Relaxed structures from a DFT study of Rh on W's site at the 1/2⟨111⟩ screw dislocation in W (Im-3m)

They can include metastable forms and reference structures, such as a clean host or a free molecule. Learned potentials proposed many of the starting structures, and made any amorphous part.

The defect in the dipole's cell (RhW692), relaxed in PBEsol with the first 510 atoms held:
693
Lattice="27.0911 -24.573 1.3645 27.0911 24.573 -1.3645 0 0 8.1959" pbc="T T T"
W 27.739 21.22 -1.048
W 14.846 12.286 -0.56
W 38.057 12.286 -0.622
W 18.725 10.058 -0.394
W 34.188 10.056 -0.444
W 18.725 14.513 -0.394
W 34.188 14.516 -0.444
W 18.73 5.598 -0.292
W 22.596 7.825 -0.271
W 30.321 7.82 -0.297
W 26.46 10.053 -0.285
W 22.595 12.285 -0.315
W 30.324 12.285 -0.341
W 26.46 14.517 -0.285
W 22.596 16.746 -0.27
W 30.321 16.75 -0.297
W 30.312 3.35 -0.165
W 26.457 5.587 -0.202
W 26.457 18.983 -0.201
W 30.312 21.222 -0.164
W 18.73 1.13 -0.056
W 9.648 3.382 -0.082
W 22.593 3.359 -0.137
W 44.512 5.593 -0.102
W 26.447 1.117 -0.048
W 26.448 23.455 -0.047
W 40.648 3.377 0.072
W 9.663 7.834 0.073
W 18.719 -3.354 0.215
W 34.16 -3.37 0.227
W 14.889 -1.138 0.218
W 38.027 -1.144 0.23
W 40.638 7.83 0.151
W 47.11 -3.366 0.29
W 13.558 5.616 0.33
W 13.552 10.061 0.293
W 4.501 -1.111 0.377
W 43.255 -1.134 0.372
W 50.966 -1.122 0.412
W 36.764 5.599 0.416
W 36.767 10.057 0.356
W 36.767 14.515 0.355
W 14.84 -5.6 0.491
W 8.349 1.134 0.536
W 47.103 1.11 0.531
W 17.436 7.83 0.506
W 32.897 7.823 0.546
W 17.432 12.285 0.46
W 32.9 12.285 0.502
W 32.897 16.749 0.546
W 38.052 -10.062 0.614
W 38.046 -5.617 0.577
W 21.306 10.056 0.584
W 29.036 10.053 0.603
W 25.172 12.285 0.616
W 21.306 14.514 0.584
W 29.035 14.518 0.603
W 13.577 1.143 0.677
W 36.715 1.137 0.689
W 17.444 3.369 0.681
W 32.885 3.353 0.693
W 21.307 5.595 0.679
W 29.031 5.586 0.688
W 25.172 7.822 0.658
W 25.172 16.748 0.659
W 21.307 18.976 0.68
W 29.031 18.985 0.689
W 10.966 -7.831 0.756
W 41.941 -7.835 0.835
W 10.956 -3.378 0.835
W 25.167 3.355 0.781
W 43.236 3.365 0.773
W 25.166 21.217 0.783
W 21.302 1.125 0.865
W 29.02 1.113 0.852
W 8.365 5.604 0.854
W 43.219 7.826 0.924
W 7.092 -5.594 1.009
W 41.956 -3.383 0.989
W 17.446 -1.116 1.026
W 25.157 -1.118 0.955
W 32.874 -1.131 0.963
W 45.821 -5.601 1.074
W 39.346 1.143 1.141
W 12.257 3.415 1.137
W 39.347 5.603 1.138
W 12.257 7.837 1.137
W 39.348 10.059 1.138
W 49.684 -3.36 1.23
W 7.067 -1.116 1.246
W 17.422 -5.593 1.263
W 36.739 -3.383 1.285
W 45.821 -1.131 1.311
W 16.141 10.059 1.327
W 35.477 12.286 1.317
W 16.141 14.512 1.328
W 36.754 -7.834 1.438
W 13.556 -3.378 1.437
W 3.211 1.126 1.408
W 49.675 1.114 1.422
W 16.149 5.603 1.419
W 35.477 7.826 1.351
W 35.476 16.746 1.351
W 13.547 -12.287 1.528
W 13.547 -7.831 1.515
W 35.459 3.365 1.501
W 20.017 7.828 1.501
W 23.884 10.054 1.53
W 31.611 10.053 1.461
W 20.015 12.285 1.454
W 27.748 12.285 1.518
W 23.884 14.516 1.531
W 31.611 14.518 1.461
W 20.017 16.743 1.502
W 10.935 1.141 1.594
W 41.98 1.137 1.584
W 7.069 3.37 1.591
W 45.81 3.354 1.582
W 23.882 5.591 1.617
W 31.605 5.588 1.551
W 27.747 7.82 1.56
W 27.747 16.75 1.561
W 23.882 18.98 1.618
W 31.605 18.983 1.552
W 40.643 -10.062 1.658
W 40.648 -5.617 1.696
W 16.163 1.133 1.737
W 31.592 1.111 1.744
W 20.019 3.365 1.655
W 27.739 3.351 1.683
W 27.739 21.22 1.684
W 9.673 -5.6 1.781
W 23.876 1.121 1.778
W 27.728 -23.452 1.859
W 44.527 -7.831 1.871
W 20.012 -1.111 1.896
W 27.729 -1.121 1.861
W 35.441 -1.134 1.903
W 10.956 5.617 1.943
W 41.931 5.599 1.859
W 41.928 10.058 1.919
W 44.535 -3.37 2.048
W 40.669 -1.142 2.046
W 5.793 -3.355 2.058
W 16.145 -3.365 2.138
W 9.624 -1.138 2.056
W 38.057 7.83 2.124
W 38.057 12.286 2.11
W 35.455 -5.603 2.22
W 1.929 -1.114 2.218
W 48.393 -1.127 2.232
W 38.048 3.378 2.202
W 14.85 7.834 2.201
W 14.846 12.286 2.172
W 16.128 -7.826 2.288
W 5.783 1.13 2.329
W 52.247 1.117 2.321
W 18.725 10.058 2.338
W 34.188 10.056 2.288
W 18.725 14.513 2.338
W 34.188 14.516 2.288
W 44.537 1.116 2.394
W 14.865 3.382 2.354
W 18.73 5.598 2.44
W 34.182 5.592 2.377
W 30.321 7.82 2.435
W 26.46 10.053 2.447
W 22.595 12.285 2.417
W 30.324 12.285 2.391
W 26.46 14.517 2.447
W 30.321 16.75 2.435
W 39.348 -12.287 2.501
W 12.256 -10.059 2.502
W 39.347 -7.838 2.502
W 12.257 -5.603 2.502
W 39.347 -3.416 2.502
W 12.258 -1.144 2.499
W 26.457 5.587 2.53
W 22.596 7.825 2.461
W 22.596 16.746 2.462
W 26.457 18.983 2.531
W 34.158 1.115 2.613
W 9.648 3.382 2.65
W 22.593 3.359 2.595
W 30.312 3.35 2.567
W 44.512 5.593 2.63
W 30.312 21.222 2.568
W 18.73 1.13 2.676
W 26.447 1.117 2.684
W 26.448 23.455 2.685
W 43.239 -5.604 2.786
W 22.584 -1.114 2.787
W 30.302 -1.126 2.774
W 40.648 3.377 2.804
W 9.663 7.834 2.805
W 8.368 -3.366 2.867
W 18.719 -3.354 2.947
W 40.638 7.83 2.883
W 34.16 -3.37 2.959
W 47.11 -3.366 3.022
W 14.889 -1.138 2.95
W 38.027 -1.144 2.962
W 13.552 10.061 3.025
W 4.501 -1.111 3.109
W 43.255 -1.134 3.104
W 50.966 -1.122 3.144
W 13.558 5.616 3.062
W 36.764 5.599 3.148
W 36.767 10.057 3.088
W 36.767 14.515 3.087
W 14.84 -5.6 3.223
W 17.436 7.83 3.238
W 17.432 12.285 3.192
W 32.9 12.285 3.234
W 38.052 -14.512 3.345
W 14.837 -10.058 3.283
W 38.052 -10.062 3.346
W 38.046 -5.617 3.309
W 8.349 1.134 3.268
W 47.103 1.11 3.263
W 32.897 7.823 3.278
W 21.306 10.056 3.316
W 29.036 10.053 3.335
W 25.172 12.285 3.348
W 21.306 14.514 3.316
W 29.035 14.518 3.335
W 32.897 16.749 3.278
W 13.577 1.143 3.409
W 36.715 1.138 3.421
W 17.444 3.369 3.413
W 32.885 3.353 3.425
W 21.307 5.595 3.411
W 29.031 5.586 3.42
W 25.172 7.822 3.39
W 25.172 16.748 3.391
W 21.307 18.976 3.412
W 29.031 18.985 3.421
W 10.966 -7.831 3.488
W 25.167 3.355 3.513
W 43.236 3.365 3.505
W 25.166 21.217 3.515
W 41.941 -7.835 3.567
W 10.956 -3.378 3.567
W 21.302 1.125 3.597
W 29.02 1.113 3.584
W 8.365 5.604 3.586
W 7.092 -5.594 3.741
W 41.956 -3.383 3.721
W 25.157 -1.118 3.687
W 32.874 -1.131 3.695
W 43.219 7.826 3.656
W 45.821 -5.601 3.806
W 17.446 -1.116 3.758
W 39.346 1.143 3.873
W 12.257 3.415 3.869
W 39.347 5.603 3.87
W 12.257 7.837 3.869
W 39.348 10.059 3.87
W 17.422 -5.593 3.995
W 36.739 -3.383 4.017
W 49.684 -3.36 3.962
W 7.067 -1.116 3.978
W 45.821 -1.131 4.042
W 35.477 12.286 4.049
W 3.211 1.126 4.14
W 35.477 7.826 4.083
W 16.141 10.059 4.059
W 16.141 14.512 4.06
W 35.476 16.746 4.083
W 13.547 -7.831 4.247
W 36.754 -7.834 4.17
W 13.556 -3.378 4.169
W 49.675 1.114 4.154
W 35.459 3.365 4.233
W 16.149 5.603 4.151
W 20.017 7.828 4.233
W 31.611 10.053 4.193
W 20.015 12.285 4.186
W 31.611 14.518 4.193
W 20.017 16.743 4.234
W 13.547 -12.287 4.26
W 10.935 1.141 4.326
W 41.98 1.137 4.316
W 7.069 3.37 4.323
W 45.811 3.354 4.314
W 23.882 5.591 4.349
W 31.605 5.588 4.283
W 27.747 7.82 4.292
W 23.884 10.054 4.262
W 27.748 12.285 4.25
W 23.884 14.516 4.263
W 27.747 16.75 4.293
W 31.605 18.983 4.283
W 40.643 -10.062 4.39
W 40.648 -5.617 4.428
W 20.019 3.365 4.387
W 27.739 3.351 4.415
W 23.882 18.98 4.35
W 27.739 21.22 4.416
W 9.673 -5.6 4.513
W 16.163 1.133 4.469
W 23.876 1.121 4.51
W 31.592 1.111 4.475
W 27.728 -23.452 4.591
W 44.527 -7.831 4.603
W 20.012 -1.111 4.628
W 27.729 -1.121 4.593
W 35.441 -1.134 4.635
W 41.931 5.599 4.591
W 10.956 5.617 4.675
W 41.928 10.058 4.651
W 5.793 -3.355 4.79
W 44.535 -3.37 4.78
W 9.624 -1.138 4.788
W 40.669 -1.142 4.778
W 38.057 12.286 4.842
W 16.145 -3.365 4.87
W 38.048 3.378 4.934
W 14.85 7.834 4.933
W 38.057 7.83 4.856
W 14.846 12.286 4.904
W 16.128 -7.827 5.02
W 35.455 -5.603 4.952
W 1.929 -1.114 4.95
W 48.393 -1.127 4.964
W 34.188 10.056 5.02
W 34.188 14.516 5.02
W 5.783 1.13 5.061
W 44.537 1.116 5.126
W 52.247 1.117 5.053
W 14.865 3.382 5.086
W 34.182 5.592 5.109
W 18.725 10.058 5.07
W 22.595 12.285 5.149
W 30.324 12.285 5.123
W 18.725 14.513 5.07
W 39.348 -12.287 5.233
W 12.256 -10.059 5.234
W 39.347 -7.838 5.234
W 12.257 -5.603 5.234
W 39.347 -3.416 5.234
W 12.258 -1.144 5.231
W 18.73 5.598 5.172
W 22.596 7.825 5.193
W 30.321 7.82 5.167
W 26.46 10.053 5.179
W 26.46 14.517 5.179
W 22.596 16.746 5.194
W 30.321 16.75 5.167
W 34.158 1.115 5.345
W 22.593 3.359 5.327
W 30.312 3.35 5.299
W 26.457 5.587 5.262
W 26.457 18.983 5.263
W 30.312 21.222 5.3
W 18.73 1.13 5.408
W 26.447 1.117 5.416
W 9.648 3.382 5.382
W 44.512 5.593 5.362
W 26.448 23.455 5.417
W 43.239 -5.604 5.518
W 22.584 -1.114 5.519
W 30.302 -1.126 5.506
W 40.648 3.377 5.536
W 9.663 7.834 5.537
W 8.368 -3.366 5.599
W 40.638 7.83 5.615
W 18.719 -3.354 5.679
W 34.16 -3.37 5.691
W 14.889 -1.138 5.682
W 38.027 -1.144 5.694
W 47.11 -3.366 5.754
W 4.501 -1.111 5.841
W 43.255 -1.134 5.836
W 13.558 5.616 5.794
W 13.552 10.061 5.757
W 36.767 10.057 5.819
W 36.767 14.515 5.819
W 50.966 -1.122 5.876
W 36.764 5.599 5.88
W 17.432 12.285 5.924
W 14.837 -10.058 6.015
W 14.84 -5.6 5.955
W 38.046 -5.617 6.041
W 8.349 1.134 6
W 47.103 1.11 5.995
W 17.436 7.83 5.97
W 32.897 7.823 6.01
W 21.306 10.056 6.048
W 32.9 12.285 5.966
W 21.306 14.514 6.048
W 32.897 16.749 6.01
W 38.052 -14.512 6.077
W 38.052 -10.062 6.078
W 13.577 1.143 6.141
W 17.444 3.369 6.145
W 21.307 5.595 6.143
W 25.172 7.822 6.122
W 29.036 10.053 6.067
W 25.172 12.285 6.08
W 29.035 14.518 6.067
W 25.172 16.748 6.123
W 21.307 18.976 6.144
W 10.966 -7.831 6.22
W 36.715 1.138 6.153
W 25.167 3.355 6.245
W 32.885 3.353 6.157
W 43.236 3.365 6.237
W 29.031 5.586 6.152
W 29.031 18.985 6.153
W 25.166 21.217 6.247
W 41.941 -7.835 6.299
W 10.956 -3.378 6.299
W 21.302 1.125 6.329
W 29.02 1.113 6.316
W 8.365 5.604 6.318
W 25.157 -1.118 6.419
W 32.874 -1.131 6.427
W 43.219 7.826 6.388
W 7.092 -5.594 6.473
W 45.821 -5.601 6.538
W 41.956 -3.383 6.453
W 17.446 -1.116 6.49
W 39.346 1.143 6.604
W 12.257 3.415 6.601
W 39.347 5.603 6.602
W 12.257 7.837 6.601
W 39.348 10.059 6.602
W 17.422 -5.593 6.727
W 36.739 -3.383 6.749
W 49.684 -3.36 6.693
W 7.067 -1.116 6.71
W 45.821 -1.131 6.774
W 35.477 7.826 6.815
W 16.141 10.059 6.791
W 35.477 12.286 6.781
W 16.141 14.512 6.792
W 35.476 16.746 6.815
W 36.754 -7.834 6.902
W 13.556 -3.378 6.901
W 3.211 1.126 6.872
W 49.675 1.114 6.886
W 16.149 5.603 6.883
W 31.611 10.053 6.925
W 20.015 12.285 6.918
W 31.611 14.518 6.926
W 13.547 -12.287 6.992
W 13.547 -7.831 6.979
W 41.98 1.137 7.048
W 35.459 3.365 6.965
W 45.81 3.354 7.046
W 31.605 5.588 7.015
W 20.017 7.828 6.965
W 27.747 7.82 7.024
W 23.884 10.054 6.994
W 27.748 12.285 6.982
W 23.884 14.516 6.995
W 20.017 16.743 6.966
W 27.747 16.75 7.025
W 31.605 18.983 7.016
W 40.643 -10.062 7.122
W 10.935 1.141 7.058
W 7.069 3.37 7.055
W 20.019 3.365 7.119
W 27.739 3.351 7.147
W 23.882 5.591 7.081
W 23.882 18.98 7.082
W 9.673 -5.6 7.245
W 40.648 -5.617 7.16
W 16.163 1.133 7.201
W 23.876 1.121 7.242
W 31.592 1.111 7.208
W 27.728 -23.452 7.323
W 44.527 -7.831 7.335
W 27.729 -1.121 7.325
W 41.931 5.599 7.323
W 20.012 -1.111 7.36
W 35.441 -1.134 7.367
W 10.956 5.617 7.407
W 41.928 10.058 7.383
W 5.793 -3.355 7.522
W 44.535 -3.37 7.512
W 9.624 -1.138 7.52
W 40.669 -1.142 7.51
W 16.145 -3.365 7.602
W 38.057 7.83 7.588
W 35.455 -5.603 7.684
W 1.929 -1.114 7.682
W 48.393 -1.127 7.696
W 38.048 3.378 7.666
W 14.85 7.834 7.665
W 16.128 -7.827 7.752
W 5.783 1.13 7.793
W 52.247 1.117 7.785
W 14.865 3.382 7.819
W 34.182 5.592 7.841
W 44.537 1.116 7.858
W 39.348 -12.287 7.966
W 12.256 -10.059 7.966
W 39.347 -7.838 7.966
W 12.257 -5.603 7.966
W 39.347 -3.416 7.966
W 12.258 -1.144 7.963
W 34.158 1.115 8.077
W 43.239 -5.604 8.25
W 30.302 -1.126 8.238
W 8.368 -3.366 8.331
W 22.584 -1.114 8.251
W 14.837 -10.058 8.748
W 38.052 -14.512 8.809
W 4.493 3.367 0.618
W 47.091 5.59 0.723
W 29.011 -3.359 1.044
W 25.148 -18.982 1.107
W 25.148 -5.59 1.109
W 21.293 -3.352 1.072
W 32.874 -18.973 1.198
W 29.011 -16.752 1.174
W 21.286 -16.75 1.204
W 25.158 -14.492 1.21
W 21.276 -12.286 1.246
W 28.977 -12.286 1.244
W 25.158 -10.08 1.211
W 21.285 -7.823 1.204
W 29.011 -7.82 1.175
W 32.874 -5.599 1.199
W 32.876 -14.513 1.302
W 32.877 -10.06 1.302
W 17.416 -14.516 1.35
W 17.416 -10.057 1.35
W 36.757 -12.287 1.467
W 23.866 -21.219 1.955
W 27.721 -18.979 2.021
W 27.721 -5.593 2.022
W 23.866 -3.353 1.956
W 31.584 -3.367 1.984
W 23.859 -16.75 2.077
W 31.585 -16.742 2.138
W 27.73 -14.539 2.101
W 23.836 -12.286 2.115
W 27.73 -10.033 2.101
W 23.859 -7.822 2.078
W 31.586 -7.83 2.139
W 20 -5.59 2.088
W 19.996 -14.518 2.178
W 31.588 -12.286 2.186
W 19.996 -10.054 2.178
W 35.463 -14.513 2.311
W 16.129 -12.286 2.322
W 35.463 -10.06 2.312
W 48.384 3.352 2.438
W 26.438 -21.217 2.856
W 26.438 -3.355 2.858
W 22.574 -18.986 2.951
W 30.297 -18.977 2.959
W 26.432 -16.744 2.979
W 22.573 -14.516 3.036
Rh 26.444 -12.285 3.021
W 22.573 -10.056 3.036
W 26.433 -7.827 2.979
W 22.573 -5.587 2.951
W 30.297 -5.595 2.959
W 18.707 -16.75 3.093
W 34.168 -16.742 3.133
W 30.293 -14.512 3.055
W 18.705 -12.286 3.137
W 30.294 -10.059 3.056
W 18.707 -7.824 3.093
W 34.168 -7.831 3.134
W 34.173 -12.286 3.18
W 4.494 3.366 3.35
W 47.09 5.589 3.455
W 29.01 -21.212 3.774
W 25.148 -18.982 3.839
W 25.148 -5.59 3.84
W 21.293 -3.353 3.804
W 29.01 -3.36 3.776
W 32.873 -18.972 3.93
W 21.285 -16.749 3.935
W 29.008 -16.745 3.909
W 25.133 -14.536 3.929
W 25.132 -10.036 3.93
W 21.284 -7.823 3.936
W 29.008 -7.827 3.911
W 32.873 -5.6 3.931
W 32.877 -14.513 4.033
W 21.282 -12.286 3.98
W 29.035 -12.286 3.963
W 32.877 -10.059 4.033
W 17.418 -14.517 4.082
W 17.418 -10.056 4.082
W 36.757 -12.287 4.199
W 23.865 -21.221 4.687
W 23.865 -3.352 4.688
W 31.585 -3.366 4.716
W 27.721 -18.978 4.752
W 23.855 -16.755 4.812
W 27.704 -14.49 4.82
W 23.886 -12.286 4.833
W 27.704 -10.081 4.82
W 23.855 -7.817 4.813
W 19.999 -5.588 4.82
W 27.722 -5.594 4.753
W 31.585 -16.742 4.869
W 19.995 -14.517 4.909
W 31.596 -12.286 4.922
W 19.996 -10.055 4.91
W 31.585 -7.83 4.87
W 35.464 -14.513 5.044
W 35.464 -10.061 5.045
W 16.128 -12.286 5.054
W 48.384 3.352 5.17
W 26.437 -21.216 5.588
W 26.437 -3.356 5.59
W 22.575 -18.983 5.683
W 30.296 -18.976 5.691
W 26.434 -16.746 5.711
W 26.434 -7.825 5.712
W 22.575 -5.59 5.684
W 30.297 -5.596 5.692
W 18.709 -16.749 5.825
W 22.57 -14.516 5.768
W 30.296 -14.515 5.788
W 26.433 -12.286 5.772
W 22.57 -10.056 5.768
W 30.296 -10.057 5.788
W 18.708 -7.824 5.825
W 34.168 -16.741 5.865
W 18.706 -12.286 5.869
W 34.169 -12.286 5.913
W 34.168 -7.831 5.866
W 4.494 3.367 6.082
W 47.091 5.59 6.187
W 29.01 -21.212 6.507
W 21.293 -3.352 6.536
W 29.01 -3.361 6.508
W 25.148 -18.983 6.572
W 29.003 -16.737 6.636
W 29.003 -7.835 6.637
W 25.148 -5.589 6.573
W 32.873 -18.971 6.662
W 21.284 -16.751 6.668
W 25.145 -14.514 6.652
W 21.291 -12.286 6.707
W 29.008 -12.286 6.685
W 25.145 -10.057 6.653
W 21.284 -7.821 6.669
W 32.873 -5.601 6.664
W 17.418 -14.516 6.815
W 32.879 -14.514 6.766
W 17.418 -10.057 6.815
W 32.879 -10.059 6.766
W 36.757 -12.287 6.931
W 23.866 -21.219 7.419
W 23.866 -3.353 7.42
W 31.585 -3.366 7.448
W 27.722 -18.98 7.484
W 23.863 -16.741 7.547
W 23.863 -7.831 7.548
W 27.722 -5.592 7.485
W 31.587 -16.743 7.601
W 19.994 -14.518 7.641
W 27.718 -14.514 7.574
W 23.859 -12.286 7.587
W 19.994 -10.054 7.641
W 27.718 -10.057 7.574
W 31.587 -7.829 7.602
W 20 -5.59 7.552
W 31.578 -12.286 7.656
W 35.462 -14.513 7.775
W 16.128 -12.286 7.786
W 35.462 -10.06 7.776
W 48.384 3.352 7.902
W 26.438 -21.216 8.321
W 26.438 -3.357 8.322
W 22.574 -18.985 8.414
W 30.295 -18.973 8.422
W 26.432 -16.747 8.442
W 26.431 -7.825 8.443
W 22.574 -5.588 8.415
W 30.295 -5.599 8.423
W 22.572 -14.518 8.499
W 30.296 -14.513 8.519
W 26.433 -12.286 8.468
W 22.572 -10.054 8.499
W 30.296 -10.059 8.519
W 18.708 -16.749 8.557
W 34.167 -16.742 8.597
W 18.708 -12.286 8.6
W 34.171 -12.286 8.644
W 18.708 -7.824 8.558
W 34.167 -7.831 8.598
W 29.011 -21.214 9.238

The defect in the perfect supercell (RhW215), relaxed in PBEsol with the first 36 atoms held:
216
Lattice="20.6059 0 -0.9107 11.5908 20.0759 0 0 0 8.1959" pbc="T T T"
W 7.727 8.923 0
W 11.591 11.153 0
W 23.182 13.384 0
W 19.318 15.615 0
W 10.303 8.923 0.911
W 6.439 11.153 0.911
W 18.03 13.384 0.911
W 21.894 15.615 0.911
W 9.015 6.692 1.821
W 9.015 11.153 1.821
W 20.606 13.384 1.821
W 20.606 17.845 1.821
W 7.727 8.923 2.732
W 11.591 11.153 2.732
W 23.182 13.384 2.732
W 19.318 15.615 2.732
W 10.303 8.923 3.643
W 6.439 11.153 3.643
W 18.03 13.384 3.643
W 21.894 15.615 3.643
W 9.015 6.692 4.553
W 9.015 11.153 4.553
W 20.606 13.384 4.553
W 20.606 17.845 4.553
W 7.727 8.923 5.464
W 11.591 11.153 5.464
W 23.182 13.384 5.464
W 19.318 15.615 5.464
W 10.303 8.923 6.375
W 6.439 11.153 6.375
W 18.03 13.384 6.375
W 21.894 15.615 6.375
W 9.015 6.692 7.285
W 9.015 11.153 7.285
W 20.606 13.384 7.285
W 20.606 17.845 7.285
W 7.727 0 0
W 15.458 0.003 -0.001
W 3.862 2.23 -0.001
W 11.591 2.231 -0.001
Rh 19.317 2.226 -0.003
W 7.727 4.461 0
W 15.459 4.46 -0.001
W 23.178 4.459 -0.001
W 3.863 6.69 0
W 11.591 6.692 0
W 19.318 6.687 -0.001
W 15.454 8.922 0
W 23.182 8.923 -0.001
W 19.318 11.153 -0.001
W 7.728 13.385 0
W 15.454 13.384 0
W 11.59 15.616 0
W 27.045 15.614 0
W 15.453 17.847 0
W 23.182 17.846 0
W 30.909 17.851 0
W 2.572 0.002 0.91
W 10.304 0 0.91
W 6.439 2.231 0.91
W 14.168 2.232 0.911
W 10.304 4.461 0.91
W 18.02 4.482 0.917
W 6.439 6.692 0.91
W 14.168 6.69 0.91
W 21.893 6.69 0.91
W 18.031 8.921 0.91
W 14.167 11.153 0.91
W 21.893 11.153 0.911
W 10.303 13.384 0.911
W 25.759 13.386 0.91
W 14.167 15.615 0.91
W 18.03 17.846 0.91
W 25.758 17.848 0.91
W 29.609 20.059 0.917
W 5.15 0.001 1.82
W 12.881 0.001 1.821
W 20.591 0.027 1.8
W 1.308 2.232 1.826
W 9.015 2.23 1.821
W 16.77 2.232 1.801
W 20.592 4.437 1.802
W 5.15 4.461 1.82
W 12.881 4.46 1.821
W 16.739 6.696 1.823
W 5.151 8.922 1.821
W 12.879 8.924 1.822
W 20.605 8.92 1.82
W 16.742 11.153 1.821
W 24.469 11.153 1.822
W 12.879 13.385 1.821
W 9.016 15.617 1.821
W 16.741 15.616 1.821
W 24.469 15.614 1.822
W 12.878 17.846 1.821
W 28.33 17.841 1.824
W 7.728 0 2.732
W 15.456 0.003 2.732
W 3.868 2.23 2.734
W 11.592 2.231 2.732
W 19.318 2.23 2.747
W 7.728 4.461 2.732
W 15.456 4.46 2.732
W 3.862 6.69 2.731
W 11.592 6.691 2.731
W 19.319 6.69 2.732
W 15.455 8.921 2.733
W 23.181 8.922 2.731
W 19.318 11.152 2.731
W 7.727 13.384 2.733
W 15.454 13.384 2.732
W 11.59 15.617 2.731
W 27.047 15.618 2.733
W 15.453 17.847 2.731
W 23.183 17.846 2.732
W 2.574 0 3.642
W 10.304 0 3.642
W 18.032 0.004 3.64
W 6.438 2.231 3.642
W 14.175 2.231 3.637
W 2.574 4.461 3.642
W 10.304 4.461 3.642
W 18.032 4.459 3.639
W 6.439 6.691 3.642
W 14.167 6.692 3.643
W 21.89 6.683 3.637
W 18.03 8.922 3.642
W 14.167 11.152 3.643
W 21.892 11.152 3.642
W 10.303 13.386 3.643
W 25.758 13.385 3.642
W 14.166 15.615 3.642
W 10.304 17.849 3.643
W 18.03 17.846 3.642
W 25.758 17.846 3.643
W 12.874 17.855 4.546
W 5.15 0 4.553
W 12.88 0.001 4.553
W 20.605 0.003 4.555
W 1.286 2.231 4.55
W 9.015 2.231 4.553
W 16.744 2.231 4.555
W 5.15 4.461 4.553
W 12.88 4.461 4.553
W 20.605 4.459 4.554
W 16.747 6.683 4.559
W 5.151 8.921 4.553
W 12.879 8.921 4.553
W 20.606 8.923 4.552
W 16.743 11.152 4.553
W 24.469 11.152 4.554
W 12.878 13.385 4.553
W 9.016 15.615 4.554
W 16.742 15.616 4.553
W 24.47 15.617 4.553
W 28.338 17.855 4.558
W 19.319 2.233 5.445
W 7.727 0 5.463
W 15.457 0.001 5.464
W 3.855 2.231 5.468
W 11.593 2.231 5.463
W 7.726 4.461 5.463
W 15.456 4.462 5.463
W 3.864 6.692 5.463
W 11.591 6.691 5.464
W 19.317 6.689 5.462
W 15.455 8.922 5.464
W 23.18 8.92 5.462
W 19.318 11.152 5.464
W 7.729 13.386 5.464
W 15.454 13.385 5.464
W 11.59 15.616 5.463
W 27.046 15.615 5.464
W 15.454 17.845 5.463
W 23.183 17.846 5.464
W 30.908 17.848 5.463
W 2.574 0.002 6.373
W 10.303 0 6.374
W 18.045 0.026 6.393
W 6.439 2.23 6.373
W 14.162 2.231 6.371
W 21.866 2.23 6.392
W 18.045 4.435 6.394
W 2.575 4.459 6.374
W 10.303 4.461 6.374
W 6.438 6.691 6.375
W 14.168 6.691 6.374
W 21.896 6.696 6.371
W 18.031 8.92 6.375
W 14.167 11.153 6.374
W 21.894 11.154 6.373
W 10.303 13.385 6.375
W 25.758 13.385 6.374
W 14.166 15.617 6.373
W 18.029 17.846 6.375
W 25.759 17.848 6.375
W 5.15 0.001 7.284
W 12.881 0 7.285
W 9.015 2.231 7.285
W 16.722 2.231 7.279
W 5.15 4.46 7.285
W 12.88 4.461 7.285
W 20.617 4.479 7.278
W 16.743 6.691 7.284
W 5.152 8.923 7.284
W 12.88 8.922 7.286
W 20.605 8.921 7.285
W 16.742 11.153 7.285
W 24.469 11.152 7.286
W 12.879 13.384 7.285
W 9.016 15.618 7.286
W 16.742 15.614 7.285
W 24.47 15.616 7.285
W 12.882 17.841 7.283
W 28.335 17.848 7.285
W 11.603 20.056 8.187
